Relaxed structures from a DFT study of acac adsorbed on Al/Ni-terminated NiAl(110) precovered with 12.8 Al per nm²

They can include metastable forms and reference structures, such as a clean host or a free molecule. Learned potentials proposed many of the starting structures, and made any amorphous part.

A slab (Al44C5H7Ni32O2), relaxed in rev-vdW-DF2 with the first 32 atoms held:
90
Lattice="9.9787 0 0 -3.3262 9.408 0 0 0 25" pbc="T T F"
Ni 0 0 6
Al 2.495 0 6
Ni 4.989 0 6
Al 7.484 0 6
Al -0.832 2.352 6
Ni 1.663 2.352 6
Al 4.158 2.352 6
Ni 6.652 2.352 6
Ni -1.663 4.704 6
Al 0.832 4.704 6
Ni 3.326 4.704 6
Al 5.821 4.704 6
Al -2.495 7.056 6
Ni 0 7.056 6
Al 2.495 7.056 6
Ni 4.989 7.056 6
Al 0.832 1.176 8.037
Ni 3.326 1.176 8.037
Al 5.821 1.176 8.037
Ni 8.316 1.176 8.037
Ni 0 3.528 8.037
Al 2.495 3.528 8.037
Ni 4.989 3.528 8.037
Al 7.484 3.528 8.037
Al -0.832 5.88 8.037
Ni 1.663 5.88 8.037
Al 4.158 5.88 8.037
Ni 6.653 5.88 8.037
Ni -1.663 8.232 8.037
Al 0.832 8.232 8.037
Ni 3.326 8.232 8.037
Al 5.821 8.232 8.037
Ni 4.997 0.03 10.044
Ni 1.625 2.35 10.049
Al 4.159 2.4 10.04
Ni 6.647 2.379 10.042
Ni -1.642 4.665 10.049
Ni -0.05 7.058 9.985
Ni 4.947 7.094 10.022
Al -0.86 9.402 10.034
Al 7.484 0.032 10.116
Al 9.117 2.303 10.095
Al 0.863 4.729 10.08
Ni 3.358 4.753 10.106
Al 5.845 4.75 10.113
Al 2.468 7.043 10.081
Al 7.458 7.017 10.115
Ni 6.657 9.364 10.055
Ni 3.275 1.221 11.958
Ni -0.014 3.517 12.04
Al -0.781 5.873 11.99
Al 0.784 8.235 11.95
Al 0.79 1.189 12.095
Al 5.72 1.201 12.094
Al 2.444 3.51 12.073
Al 7.502 3.502 12.095
Ni 4.95 3.617 12.083
Ni 3.261 8.222 12.08
Al 5.863 8.182 12.06
Ni -1.693 8.278 12.117
Al 4.272 5.967 12.156
Ni 1.841 5.872 12.337
Ni 8.097 1.069 12.438
Ni 6.751 5.869 12.587
Al 4.004 2.338 14.105
Al 4.375 8.666 14.144
Al -0.351 9.381 14.077
Al -0.738 2.41 14.2
Al 0.373 4.806 14.194
Al 6.02 4.203 14.28
Al -1.356 6.92 14.335
Al 1.631 7.42 14.259
Al 2.984 4.795 14.437
Al -2.945 9.339 14.504
Al 6.617 1.697 14.633
Al 6.069 6.887 14.762
O 6.759 0.058 15.485
O 5.546 5.354 15.651
C 2.852 8.056 15.829
C 4.081 5.715 15.908
C 4.136 7.235 15.884
H 4.729 7.589 16.767
H 1.296 8.968 17.023
C 2.112 8.238 17.136
H 3.909 4.027 17.266
C 3.756 5.118 17.269
H 2.704 5.304 17.531
H 1.663 7.285 17.456
H 2.8 8.587 17.926
H 4.398 5.561 18.051

A slab (Al44C5H7Ni32O2), relaxed in rev-vdW-DF2 with the first 32 atoms held:
90
Lattice="9.9787 0 0 -3.3262 9.408 0 0 0 25" pbc="T T F"
Ni 0 0 6
Al 2.495 0 6
Ni 4.989 0 6
Al 7.484 0 6
Al -0.832 2.352 6
Ni 1.663 2.352 6
Al 4.158 2.352 6
Ni 6.652 2.352 6
Ni -1.663 4.704 6
Al 0.832 4.704 6
Ni 3.326 4.704 6
Al 5.821 4.704 6
Al -2.495 7.056 6
Ni 0 7.056 6
Al 2.495 7.056 6
Ni 4.989 7.056 6
Al 0.832 1.176 8.037
Ni 3.326 1.176 8.037
Al 5.821 1.176 8.037
Ni 8.316 1.176 8.037
Ni 0 3.528 8.037
Al 2.495 3.528 8.037
Ni 4.989 3.528 8.037
Al 7.484 3.528 8.037
Al -0.832 5.88 8.037
Ni 1.663 5.88 8.037
Al 4.158 5.88 8.037
Ni 6.653 5.88 8.037
Ni -1.663 8.232 8.037
Al 0.832 8.232 8.037
Ni 3.326 8.232 8.037
Al 5.821 8.232 8.037
Al 2.507 0.019 10.045
Al 7.498 0.005 10.047
Ni 1.666 2.372 10.036
Ni 3.338 4.699 10.005
Ni 0.013 0.01 10.061
Al 4.181 2.345 10.064
Al -0.819 2.376 10.063
Ni 6.667 2.359 10.062
Al 0.822 4.732 10.106
Al 5.799 4.679 10.065
Ni 8.294 4.719 10.088
Al 2.463 7.012 10.093
Ni 4.957 7.032 10.074
Ni -0.016 7.06 10.07
Al 7.472 7.067 10.059
Ni 1.686 9.381 10.066
Ni 8.38 1.171 12.026
Al 2.518 3.56 11.971
Ni 6.588 5.867 12.032
Ni 3.347 8.23 12.024
Ni -1.679 8.325 12.016
Al 0.857 1.216 12.131
Ni 3.324 1.198 12.096
Al 5.832 1.154 12.095
Al 7.467 3.524 12.13
Al 4.085 5.845 12.14
Al -0.901 5.893 12.118
Al 0.836 8.233 12.092
Al 5.818 8.214 12.116
Ni -0.002 3.529 12.165
Ni 4.991 3.476 12.188
Ni 1.516 5.84 12.436
Al 7.452 0.005 14.075
Al 9.028 2.406 14.141
Al 5.888 4.866 14.139
Al 7.469 6.999 14.072
Al 2.638 7.277 14.137
Al 3.811 2.432 14.176
Al 1.109 4.169 14.217
Al -0.654 9.389 14.163
Al 0.064 6.822 14.499
Al 6.39 2.348 14.617
Al 0.062 0.026 14.657
O 2.614 3.594 15.195
Al 3.768 5.412 15.53
O 0.421 5.269 15.552
C 2.837 4.076 16.732
C 0.45 4.936 16.894
H 4.592 2.799 16.971
H 8.323 4.674 17.166
C 1.552 4.348 17.398
H 3.061 2.068 17.542
C 3.628 3.013 17.454
H -1.066 6.301 17.538
C -0.817 5.229 17.619
H 1.502 4.049 18.45
H 3.841 3.381 18.471
H -0.735 4.962 18.68

A slab (Al44C5H7Ni32O2), relaxed in rev-vdW-DF2 with the first 32 atoms held:
90
Lattice="9.9787 0 0 -3.3262 9.408 0 0 0 25" pbc="T T F"
Ni 0 0 6
Al 2.495 0 6
Ni 4.989 0 6
Al 7.484 0 6
Al -0.832 2.352 6
Ni 1.663 2.352 6
Al 4.158 2.352 6
Ni 6.652 2.352 6
Ni -1.663 4.704 6
Al 0.832 4.704 6
Ni 3.326 4.704 6
Al 5.821 4.704 6
Al -2.495 7.056 6
Ni 0 7.056 6
Al 2.495 7.056 6
Ni 4.989 7.056 6
Al 0.832 1.176 8.037
Ni 3.326 1.176 8.037
Al 5.821 1.176 8.037
Ni 8.316 1.176 8.037
Ni 0 3.528 8.037
Al 2.495 3.528 8.037
Ni 4.989 3.528 8.037
Al 7.484 3.528 8.037
Al -0.832 5.88 8.037
Ni 1.663 5.88 8.037
Al 4.158 5.88 8.037
Ni 6.653 5.88 8.037
Ni -1.663 8.232 8.037
Al 0.832 8.232 8.037
Ni 3.326 8.232 8.037
Al 5.821 8.232 8.037
Ni -0.002 0.015 10.025
Ni 6.629 2.364 10.049
Al 0.832 4.687 10.025
Al 5.815 4.713 10.008
Al 2.499 7.046 10.034
Ni 4.984 0 10.091
Al 7.505 0.045 10.073
Ni 1.653 2.316 10.087
Al 4.139 2.33 10.06
Al 9.125 2.332 10.089
Ni 3.321 4.687 10.068
Ni 8.303 4.698 10.062
Al -2.461 7.095 10.095
Ni 0.021 7.051 10.057
Ni 5.016 7.089 10.065
Al -0.84 9.378 10.134
Ni 0.024 3.546 12.042
Ni 4.993 3.576 11.97
Ni 1.677 5.813 11.999
Ni 6.622 5.832 12.004
Ni 3.332 8.239 11.979
Al 0.839 1.159 12.098
Al 5.856 1.174 12.123
Al 2.491 3.501 12.148
Al 7.506 3.5 12.119
Al -0.861 5.867 12.068
Al 4.161 5.918 12.103
Al 0.843 8.241 12.125
Al 5.854 8.233 12.09
Ni 3.354 1.197 12.206
Ni 8.358 1.175 12.336
Ni -1.57 8.237 12.57
Al 2.43 7.152 14.04
Al 4.317 2.434 14.065
Al 5.912 4.642 14.105
Al 0.801 4.712 14.149
Al -0.539 2.529 14.211
Al 7.169 6.84 14.171
Al 3.976 9.166 14.166
Al 2.457 0.434 14.327
Al -0.185 7.088 14.434
Al 3.36 4.865 14.579
Al 6.536 9.363 14.562
Al 6.922 2.256 14.677
O 3.328 1.669 15.514
O -0.328 8.511 15.658
C 3.43 1.659 16.869
C -0.261 8.631 16.995
H 4.745 3.323 17.158
H 3.024 3.725 17.233
H 0.497 6.689 17.443
C 3.766 2.951 17.511
H -1.266 6.817 17.501
C 3.237 0.478 17.568
C -0.332 7.357 17.747
H 3.795 2.852 18.603
H 3.285 0.528 18.655
H -0.279 7.524 18.83

A slab (Al44C5H7Ni32O2), relaxed in rev-vdW-DF2 with the first 32 atoms held:
90
Lattice="9.9787 0 0 -3.3262 9.408 0 0 0 25" pbc="T T F"
Ni 0 0 6
Al 2.495 0 6
Ni 4.989 0 6
Al 7.484 0 6
Al -0.832 2.352 6
Ni 1.663 2.352 6
Al 4.158 2.352 6
Ni 6.652 2.352 6
Ni -1.663 4.704 6
Al 0.832 4.704 6
Ni 3.326 4.704 6
Al 5.821 4.704 6
Al -2.495 7.056 6
Ni 0 7.056 6
Al 2.495 7.056 6
Ni 4.989 7.056 6
Al 0.832 1.176 8.037
Ni 3.326 1.176 8.037
Al 5.821 1.176 8.037
Ni 8.316 1.176 8.037
Ni 0 3.528 8.037
Al 2.495 3.528 8.037
Ni 4.989 3.528 8.037
Al 7.484 3.528 8.037
Al -0.832 5.88 8.037
Ni 1.663 5.88 8.037
Al 4.158 5.88 8.037
Ni 6.653 5.88 8.037
Ni -1.663 8.232 8.037
Al 0.832 8.232 8.037
Ni 3.326 8.232 8.037
Al 5.821 8.232 8.037
Ni 5.005 0.035 10.044
Ni 6.681 2.36 10.017
Al 0.807 4.682 10.025
Ni 3.301 4.733 10.019
Al 2.477 7.064 10.016
Ni -3.301 9.384 10.036
Al -0.829 9.392 10.024
Al 7.522 0.037 10.086
Al 9.147 2.323 10.115
Ni 1.689 2.35 10.075
Al 4.186 2.394 10.073
Ni 8.29 4.679 10.063
Ni -0.018 7.034 10.061
Ni 4.979 7.048 10.093
Al 7.463 7.027 10.077
Al 5.794 4.681 10.163
Ni 1.624 5.851 11.943
Ni 3.294 1.142 12.001
Al 5.796 1.203 12.041
Ni -1.655 8.241 12.018
Ni 3.297 8.204 11.969
Al 0.813 1.196 12.088
Al 2.603 3.522 12.086
Ni 0.035 3.573 12.094
Al 7.495 3.562 12.098
Al 4.167 5.865 12.132
Al 0.835 8.238 12.11
Al 5.786 8.293 12.111
Al -0.843 5.889 12.156
Ni 6.658 5.928 12.209
Ni 8.319 1.288 12.476
Ni 5.21 3.738 12.959
Al 2.493 7.025 14.018
Al 2.413 0.085 14.108
Al 0.971 4.72 14.093
Al -2.507 7.277 14.108
Al 3.921 9.114 14.148
Al 3.987 2.055 14.177
Al -0.604 2.691 14.299
Al 6.608 2.181 14.393
Al 9.754 0.177 14.64
Al 3.537 4.667 14.557
Al 6.317 5.087 14.657
Al 0.016 7.125 14.691
O 7.924 2.879 15.477
O 4.785 5.099 15.899
C 7.344 4.102 16.15
H -0.68 5.042 16.393
C 5.014 4.204 16.939
C 6.236 3.648 17.044
C -1.548 4.735 16.996
H 2.992 3.555 17.233
H -1.943 5.631 17.498
H -1.199 4.027 17.771
C 3.837 3.961 17.818
H 6.446 2.952 17.865
H 3.495 4.906 18.27
H 4.087 3.248 18.613

A slab (Al44C5H7Ni32O2), relaxed in rev-vdW-DF2 with the first 32 atoms held:
90
Lattice="9.9787 0 0 -3.3262 9.408 0 0 0 25" pbc="T T F"
Ni 0 0 6
Al 2.495 0 6
Ni 4.989 0 6
Al 7.484 0 6
Al -0.832 2.352 6
Ni 1.663 2.352 6
Al 4.158 2.352 6
Ni 6.652 2.352 6
Ni -1.663 4.704 6
Al 0.832 4.704 6
Ni 3.326 4.704 6
Al 5.821 4.704 6
Al -2.495 7.056 6
Ni 0 7.056 6
Al 2.495 7.056 6
Ni 4.989 7.056 6
Al 0.832 1.176 8.037
Ni 3.326 1.176 8.037
Al 5.821 1.176 8.037
Ni 8.316 1.176 8.037
Ni 0 3.528 8.037
Al 2.495 3.528 8.037
Ni 4.989 3.528 8.037
Al 7.484 3.528 8.037
Al -0.832 5.88 8.037
Ni 1.663 5.88 8.037
Al 4.158 5.88 8.037
Ni 6.653 5.88 8.037
Ni -1.663 8.232 8.037
Al 0.832 8.232 8.037
Ni 3.326 8.232 8.037
Al 5.821 8.232 8.037
Al 2.498 0.017 10.038
Al -0.825 2.352 10.048
Al 0.827 4.715 10.041
Al 2.48 7.05 10.028
Al -2.492 7.072 9.99
Ni -0.004 0.019 10.076
Ni 4.983 0.026 10.102
Ni 6.675 2.33 10.057
Ni 1.695 2.377 10.096
Al 4.182 2.377 10.135
Ni 3.307 4.692 10.065
Al 5.792 4.659 10.091
Ni 8.296 4.702 10.067
Ni 4.979 7.029 10.056
Ni 0.001 7.066 10.071
Al 4.16 9.405 10.055
Ni 0.005 3.558 12.033
Ni 1.623 5.919 12.027
Ni 6.698 5.958 11.952
Ni -1.691 8.213 11.967
Ni 3.292 8.175 12.016
Ni 3.293 1.099 12.129
Al 0.825 1.213 12.122
Al 5.838 1.189 12.126
Ni 8.368 1.164 12.061
Al 7.458 3.541 12.096
Al 4.165 5.835 12.091
Al -0.832 5.871 12.141
Al 5.762 8.221 12.1
Al 2.512 3.521 12.175
Al 0.837 8.238 12.164
Ni 4.934 3.474 12.629
Al -0.775 2.578 14.149
Al 0.922 4.584 14.135
Al 6.03 5.07 14.052
Al 2.643 6.992 14.136
Al -2.502 7.105 14.103
Al -1.037 9.324 14.079
Al 3.811 9.347 14.124
Al 4.092 1.901 14.227
Al 9.649 0.048 14.516
Al 6.646 2.516 14.641
Al 0.067 6.963 14.677
Al 3.526 4.57 14.77
O 2.872 1.106 15.388
O 5.147 2.335 15.729
C 4.284 3.359 16.399
C 2.6 1.526 16.687
H 5.953 4.707 16.828
H 0.64 0.689 16.989
C 3.228 2.626 17.139
C 5.145 4.175 17.352
C 1.644 0.682 17.451
H -1.345 9.04 17.479
H 4.528 4.928 17.865
H 2.973 2.979 18.141
H 5.597 3.513 18.113
H 1.553 1.051 18.48
